Relaxed structures from a DFT study of EtSH adsorbed on bare β-Ga2O3(010)

They can include metastable forms and reference structures, such as a clean host or a free molecule. Learned potentials proposed many of the starting structures, and made any amorphous part.

A slab (C2Ga48H6O72S), relaxed in r2SCAN+rVV10 with the first 40 atoms held:
129
Lattice="11.595 0 0 -2.9132 11.8541 0 0 0 29" pbc="T T F"
O 1.456 0.069 5.014
O 7.253 0.069 5.014
O 1.499 3.641 5.036
O 7.296 3.641 5.036
O 4.134 3.983 5
O 9.931 3.983 5
O -1.263 7.878 5.001
O 4.535 7.878 5.001
O 1.372 8.219 5.035
O 7.17 8.219 5.035
O 1.415 11.791 5.014
O 7.213 11.791 5.014
Ga 1.415 1.8 5.404
Ga 7.213 1.8 5.404
Ga -0.049 4.481 5.366
Ga 5.748 4.481 5.366
Ga 2.92 7.38 5.366
Ga 8.718 7.38 5.366
Ga 1.456 10.06 5.404
Ga 7.253 10.06 5.404
Ga 4.34 0.983 6.488
Ga 10.137 0.983 6.488
Ga 3.006 4.064 6.47
Ga 8.803 4.064 6.47
Ga -0.135 7.796 6.471
Ga 5.663 7.796 6.471
Ga -1.469 10.877 6.488
Ga 4.329 10.877 6.488
O 0.099 5.854 6.574
O 5.896 5.854 6.574
O 2.772 6.006 6.574
O 8.57 6.006 6.574
O 0.068 2.008 6.723
O 5.866 2.008 6.723
O 2.818 2.07 6.684
O 8.616 2.07 6.684
O 0.053 9.79 6.684
O 5.85 9.79 6.684
O 2.803 9.852 6.723
O 8.6 9.852 6.723
O 4.287 0.019 8.097
O 7.29 0.009 8.083
O 10.083 0.003 8.085
O 1.57 3.874 8.128
O 7.359 3.876 8.129
O 4.189 4.071 8.064
O 9.983 4.065 8.058
O -1.305 7.784 8.052
O 4.486 7.784 8.061
O 1.319 7.985 8.126
O 7.113 7.976 8.123
O -1.424 11.842 8.113
Ga 1.331 1.895 8.227
Ga 7.118 1.911 8.241
Ga 0.01 4.908 8.19
Ga 5.809 4.925 8.196
Ga 2.867 6.936 8.198
Ga 8.67 6.94 8.193
Ga 7.341 9.95 8.245
Ga 1.541 9.962 8.249
Ga -0.116 7.83 9.541
Ga 4.32 1.014 9.619
Ga 10.112 0.993 9.601
Ga 3.009 4.036 9.556
Ga 8.808 4.024 9.554
Ga 5.673 7.844 9.552
O 5.896 9.803 9.647
Ga 4.349 10.845 9.588
O 0.113 1.899 9.7
O 5.941 1.866 9.737
O 8.567 2.049 9.685
O 2.759 2.065 9.687
O 0.065 5.917 9.695
O 2.85 5.939 9.723
O 5.826 5.928 9.713
O 8.627 5.922 9.699
O 0.114 9.817 9.672
O 2.718 10.027 9.745
O 8.525 10.004 9.728
Ga -1.445 10.84 9.658
O -1.382 7.892 11.012
O 1.519 3.867 11.146
O 4.264 3.906 11.091
O 7.325 3.866 11.106
O 10.079 3.933 11.085
O 1.358 8.011 11.104
O 4.415 7.963 11.087
O 7.167 7.993 11.098
O 10.062 0.08 11.236
Ga 1.289 1.896 11.237
O -1.359 11.843 11.228
O 4.466 11.775 11.211
O 4.231 0.122 11.26
Ga 7.143 1.864 11.306
Ga 5.795 4.94 11.306
Ga -0.003 4.989 11.318
Ga 2.879 6.944 11.316
Ga 8.688 6.909 11.297
Ga 1.522 10.007 11.338
Ga 7.447 9.975 11.352
Ga 10.194 1.482 12.41
Ga 8.72 4.146 12.391
Ga 2.93 4.168 12.414
Ga 5.78 7.721 12.386
Ga -0.088 7.79 12.365
Ga 4.33 10.36 12.375
Ga 4.417 1.508 12.451
O 0.037 9.614 12.72
O 8.601 9.845 12.75
Ga -1.455 10.706 12.707
O 0.233 1.947 12.779
O 6.046 1.978 12.789
O 8.661 2.314 12.786
O 2.88 5.897 12.791
O 8.667 5.875 12.782
O 5.796 5.99 12.779
O 0 6.054 12.779
O 5.881 9.556 12.778
O 2.706 9.912 12.777
O 2.904 2.371 12.928
H 1.579 11.433 14.039
H 2.089 1.309 14.098
S 1.542 0.181 14.674
C 4.319 0.021 15.029
H 4.387 1.112 15.02
H 0.004 10.322 15.573
C 0.083 11.409 15.597
H 2.232 11.513 15.645
H -0.056 11.744 16.625

A slab (C2Ga48H6O72S), relaxed in r2SCAN+rVV10 with the first 40 atoms held:
129
Lattice="11.595 0 0 -2.9132 11.8541 0 0 0 29" pbc="T T F"
O 1.456 0.069 5.014
O 7.253 0.069 5.014
O 1.499 3.641 5.036
O 7.296 3.641 5.036
O 4.134 3.983 5
O 9.931 3.983 5
O -1.263 7.878 5.001
O 4.535 7.878 5.001
O 1.372 8.219 5.035
O 7.17 8.219 5.035
O 1.415 11.791 5.014
O 7.213 11.791 5.014
Ga 1.415 1.8 5.404
Ga 7.213 1.8 5.404
Ga -0.049 4.481 5.366
Ga 5.748 4.481 5.366
Ga 2.92 7.38 5.366
Ga 8.718 7.38 5.366
Ga 1.456 10.06 5.404
Ga 7.253 10.06 5.404
Ga 4.34 0.983 6.488
Ga 10.137 0.983 6.488
Ga 3.006 4.064 6.47
Ga 8.803 4.064 6.47
Ga -0.135 7.796 6.471
Ga 5.663 7.796 6.471
Ga -1.469 10.877 6.488
Ga 4.329 10.877 6.488
O 0.099 5.854 6.574
O 5.896 5.854 6.574
O 2.772 6.006 6.574
O 8.57 6.006 6.574
O 0.068 2.008 6.723
O 5.866 2.008 6.723
O 2.818 2.07 6.684
O 8.616 2.07 6.684
O 0.053 9.79 6.684
O 5.85 9.79 6.684
O 2.803 9.852 6.723
O 8.6 9.852 6.723
O 4.176 4.075 8.05
O 4.296 0.018 8.115
O 7.295 0.001 8.086
O 1.549 3.876 8.127
O 7.351 3.883 8.127
O 9.979 4.078 8.061
O -1.32 7.788 8.066
O 4.483 7.795 8.058
O 1.3 7.985 8.126
O 7.107 7.984 8.129
O -1.416 11.845 8.089
O 7.177 11.851 8.084
Ga 1.33 1.901 8.25
Ga 0.002 4.927 8.198
Ga 5.795 4.919 8.193
Ga 8.656 6.932 8.198
Ga 2.861 6.952 8.188
Ga 7.348 9.949 8.241
Ga 1.541 9.966 8.229
Ga 7.122 1.908 8.25
Ga 2.987 4.025 9.538
Ga 10.114 1.016 9.589
O 8.571 2.058 9.642
Ga 8.791 4.012 9.552
Ga -0.138 7.829 9.556
Ga 5.66 7.835 9.553
Ga -1.453 10.849 9.605
Ga 4.351 10.865 9.604
Ga 4.314 1.014 9.666
O 0.156 1.825 9.75
O 5.94 1.851 9.738
O 2.758 2.041 9.667
O 0.012 5.926 9.724
O 2.803 5.94 9.691
O 5.844 5.938 9.697
O 8.642 5.931 9.718
O 0.108 9.793 9.684
O 5.899 9.81 9.685
O 2.755 9.96 9.705
O 8.524 9.99 9.737
O 4.255 3.974 11.009
O 1.506 3.846 11.095
O 7.29 3.856 11.112
O 10.048 3.891 11.085
O 4.388 7.924 11.08
O -1.398 7.972 11.11
O 1.353 7.987 11.138
O 7.139 7.994 11.108
O 4.229 0.013 11.237
O 9.996 0.084 11.211
Ga 1.581 9.962 11.248
O 4.406 11.777 11.238
Ga 1.35 1.84 11.343
Ga -0.012 4.908 11.308
Ga 5.779 4.956 11.297
Ga 2.878 6.87 11.31
Ga 8.668 6.919 11.311
Ga 7.308 9.999 11.308
O -1.359 11.716 11.255
Ga 7.007 1.876 11.369
Ga 10.141 1.482 12.391
Ga 2.952 4.076 12.353
Ga 8.686 4.13 12.388
Ga -0.041 7.671 12.416
Ga 5.742 7.718 12.393
Ga -1.55 10.271 12.379
Ga 4.262 10.385 12.42
Ga 4.311 1.142 12.73
O 2.832 2.253 12.684
O 0.175 1.916 12.794
O 5.872 1.96 12.785
O 8.59 2.297 12.78
O 2.864 5.81 12.773
O -0.014 5.945 12.789
O 8.67 5.864 12.778
O 5.797 5.989 12.783
O 5.798 9.55 12.781
O 2.634 9.907 12.791
O 8.411 9.884 12.791
O -0.023 9.473 12.912
H 0.753 10.561 14.023
H 1.6 0.5 14.098
S 0.968 11.749 14.695
C 2.121 0.307 15.04
H 2.482 2.399 15.412
H -1.209 11.281 15.532
C 2.03 1.542 15.913
H 0.981 1.78 16.087
H 2.522 1.392 16.874

A slab (C2Ga48H6O72S), relaxed in r2SCAN+rVV10 with the first 40 atoms held:
129
Lattice="11.595 0 0 -2.9132 11.8541 0 0 0 29" pbc="T T F"
O 1.456 0.069 5.014
O 7.253 0.069 5.014
O 1.499 3.641 5.036
O 7.296 3.641 5.036
O 4.134 3.983 5
O 9.931 3.983 5
O -1.263 7.878 5.001
O 4.535 7.878 5.001
O 1.372 8.219 5.035
O 7.17 8.219 5.035
O 1.415 11.791 5.014
O 7.213 11.791 5.014
Ga 1.415 1.8 5.404
Ga 7.213 1.8 5.404
Ga -0.049 4.481 5.366
Ga 5.748 4.481 5.366
Ga 2.92 7.38 5.366
Ga 8.718 7.38 5.366
Ga 1.456 10.06 5.404
Ga 7.253 10.06 5.404
Ga 4.34 0.983 6.488
Ga 10.137 0.983 6.488
Ga 3.006 4.064 6.47
Ga 8.803 4.064 6.47
Ga -0.135 7.796 6.471
Ga 5.663 7.796 6.471
Ga -1.469 10.877 6.488
Ga 4.329 10.877 6.488
O 0.099 5.854 6.574
O 5.896 5.854 6.574
O 2.772 6.006 6.574
O 8.57 6.006 6.574
O 0.068 2.008 6.723
O 5.866 2.008 6.723
O 2.818 2.07 6.684
O 8.616 2.07 6.684
O 0.053 9.79 6.684
O 5.85 9.79 6.684
O 2.803 9.852 6.723
O 8.6 9.852 6.723
O 4.286 0.014 8.088
O 7.289 0.008 8.084
O 10.084 0.005 8.086
O 1.571 3.875 8.126
O 7.359 3.877 8.129
O 4.191 4.072 8.066
O 9.983 4.065 8.057
O -1.305 7.785 8.051
O 4.487 7.781 8.062
O 1.322 7.984 8.127
O 7.114 7.976 8.126
O -1.425 11.842 8.114
Ga 1.33 1.895 8.228
Ga 7.118 1.911 8.241
Ga 0.01 4.908 8.188
Ga 5.81 4.928 8.198
Ga 2.868 6.932 8.199
Ga 8.671 6.941 8.193
Ga 7.343 9.951 8.249
Ga 1.542 9.959 8.25
Ga -0.116 7.835 9.54
Ga 4.322 1.011 9.602
Ga 10.114 0.995 9.604
Ga 3.009 4.031 9.556
Ga 8.807 4.025 9.552
Ga 5.674 7.847 9.553
O 5.896 9.802 9.643
Ga 4.351 10.844 9.591
O 0.114 1.901 9.703
O 5.941 1.869 9.738
O 2.762 2.067 9.682
O 8.567 2.05 9.685
O 0.069 5.92 9.69
O 2.859 5.933 9.725
O 5.823 5.928 9.719
O 8.622 5.922 9.698
O 0.113 9.819 9.668
O 8.526 10.007 9.736
Ga -1.444 10.844 9.664
O 2.714 10.037 9.751
O -1.385 7.886 11.01
O 1.517 3.871 11.141
O 4.27 3.885 11.111
O 7.327 3.865 11.11
O 10.079 3.936 11.079
O 1.364 8.015 11.096
O 4.417 7.969 11.085
O 7.174 8.003 11.112
O 10.061 0.082 11.237
Ga 1.285 1.897 11.244
O -1.358 11.848 11.233
O 4.471 11.777 11.211
O 4.228 0.147 11.253
Ga 7.159 1.861 11.308
Ga 5.798 4.94 11.312
Ga -0.007 4.991 11.31
Ga 8.687 6.904 11.298
Ga 2.881 6.953 11.309
Ga 1.518 10.022 11.345
Ga 7.455 9.982 11.366
Ga 10.204 1.468 12.425
Ga 4.423 1.598 12.369
Ga 8.726 4.142 12.392
Ga 2.913 4.189 12.417
Ga 5.777 7.73 12.389
Ga -0.082 7.785 12.356
Ga 4.323 10.379 12.393
O 0.036 9.608 12.684
Ga -1.442 10.719 12.725
O 0.24 1.943 12.792
O 6.056 1.973 12.793
O 8.67 2.308 12.782
O 2.885 5.915 12.79
O 8.669 5.87 12.784
O 5.795 5.996 12.779
O 0.007 6.051 12.773
O 5.874 9.563 12.781
O 2.694 9.947 12.794
O 8.593 9.899 12.782
O 2.899 2.39 12.917
H 2.136 1.294 14.03
H 1.243 11.287 14.16
S 1.879 0.11 14.695
C 0.706 11.517 15.084
H 4.343 1.69 15.376
H 0.634 10.572 15.624
C 4.287 0.742 15.914
H 5.308 0.436 16.145
H 3.755 0.913 16.851

A slab (C2Ga48H6O72S), relaxed in r2SCAN+rVV10 with the first 40 atoms held:
129
Lattice="11.595 0 0 -2.9132 11.8541 0 0 0 29" pbc="T T F"
O 1.456 0.069 5.014
O 7.253 0.069 5.014
O 1.499 3.641 5.036
O 7.296 3.641 5.036
O 4.134 3.983 5
O 9.931 3.983 5
O -1.263 7.878 5.001
O 4.535 7.878 5.001
O 1.372 8.219 5.035
O 7.17 8.219 5.035
O 1.415 11.791 5.014
O 7.213 11.791 5.014
Ga 1.415 1.8 5.404
Ga 7.213 1.8 5.404
Ga -0.049 4.481 5.366
Ga 5.748 4.481 5.366
Ga 2.92 7.38 5.366
Ga 8.718 7.38 5.366
Ga 1.456 10.06 5.404
Ga 7.253 10.06 5.404
Ga 4.34 0.983 6.488
Ga 10.137 0.983 6.488
Ga 3.006 4.064 6.47
Ga 8.803 4.064 6.47
Ga -0.135 7.796 6.471
Ga 5.663 7.796 6.471
Ga -1.469 10.877 6.488
Ga 4.329 10.877 6.488
O 0.099 5.854 6.574
O 5.896 5.854 6.574
O 2.772 6.006 6.574
O 8.57 6.006 6.574
O 0.068 2.008 6.723
O 5.866 2.008 6.723
O 2.818 2.07 6.684
O 8.616 2.07 6.684
O 0.053 9.79 6.684
O 5.85 9.79 6.684
O 2.803 9.852 6.723
O 8.6 9.852 6.723
O 4.182 4.078 8.045
O 4.297 0.022 8.127
O 10.086 0.003 8.088
O 1.557 3.872 8.122
O 7.357 3.882 8.124
O 9.981 4.07 8.06
O -1.324 7.791 8.055
O 4.48 7.804 8.055
O 1.299 7.987 8.119
O 7.107 7.99 8.131
O -1.417 11.846 8.088
O 4.377 11.844 8.099
Ga 7.124 1.903 8.24
Ga 0.007 4.913 8.193
Ga 5.8 4.92 8.195
Ga 8.653 6.935 8.195
Ga 2.86 6.955 8.183
Ga 1.543 9.971 8.223
Ga 7.339 9.956 8.242
Ga 1.331 1.9 8.253
Ga 2.997 4.026 9.537
Ga -0.14 7.811 9.535
Ga 5.656 7.846 9.549
Ga 10.117 1.012 9.602
Ga 8.798 4.019 9.552
Ga 4.341 10.846 9.618
Ga -1.454 10.854 9.604
Ga 4.317 1.005 9.696
O 5.933 1.867 9.715
O 2.767 2.041 9.668
O 8.564 2.054 9.659
O 0.025 5.915 9.713
O 2.814 5.94 9.68
O 8.646 5.934 9.711
O 5.858 5.952 9.694
O 0.102 9.792 9.667
O 5.897 9.813 9.688
O 2.738 9.959 9.725
O 8.524 10.004 9.737
O 0.155 1.829 9.751
O 4.269 3.994 10.996
O 1.528 3.861 11.092
O 7.319 3.887 11.093
O 10.063 3.897 11.087
O -1.385 7.941 11.072
O 4.399 7.927 11.08
O 1.38 7.979 11.116
O 7.166 8.016 11.126
O 9.988 0.082 11.234
Ga 1.489 9.957 11.208
O -1.329 11.755 11.231
O 4.374 11.801 11.241
O 4.284 0.008 11.28
Ga 1.384 1.861 11.348
Ga 7.007 1.929 11.315
Ga 0.007 4.916 11.312
Ga 5.791 4.966 11.297
Ga 2.896 6.857 11.301
Ga 8.68 6.914 11.309
Ga 7.375 10.001 11.327
Ga 10.17 1.517 12.384
Ga 2.981 4.069 12.361
Ga 8.706 4.138 12.394
Ga -0.038 7.695 12.375
Ga 5.75 7.728 12.382
Ga -1.479 10.395 12.443
Ga 4.385 10.544 12.532
O 5.875 2.067 12.722
O 2.865 2.251 12.664
Ga 4.348 1.147 12.819
O 0.2 1.941 12.782
O 8.609 2.31 12.796
O 2.89 5.809 12.771
O 8.684 5.87 12.783
O 0.004 5.974 12.782
O 5.82 6.002 12.782
O 0.079 9.542 12.752
O 5.839 9.558 12.802
O 2.741 9.802 12.77
O 8.496 9.907 12.803
H 2.246 10.264 13.514
H 7.237 0.403 13.788
S 1.443 11.748 14.717
C 4.264 11.828 14.81
H 4.277 10.733 14.876
H 8.085 0.327 15.306
C 5.914 0.543 15.44
H 5.922 1.627 15.35
H 5.874 0.275 16.496
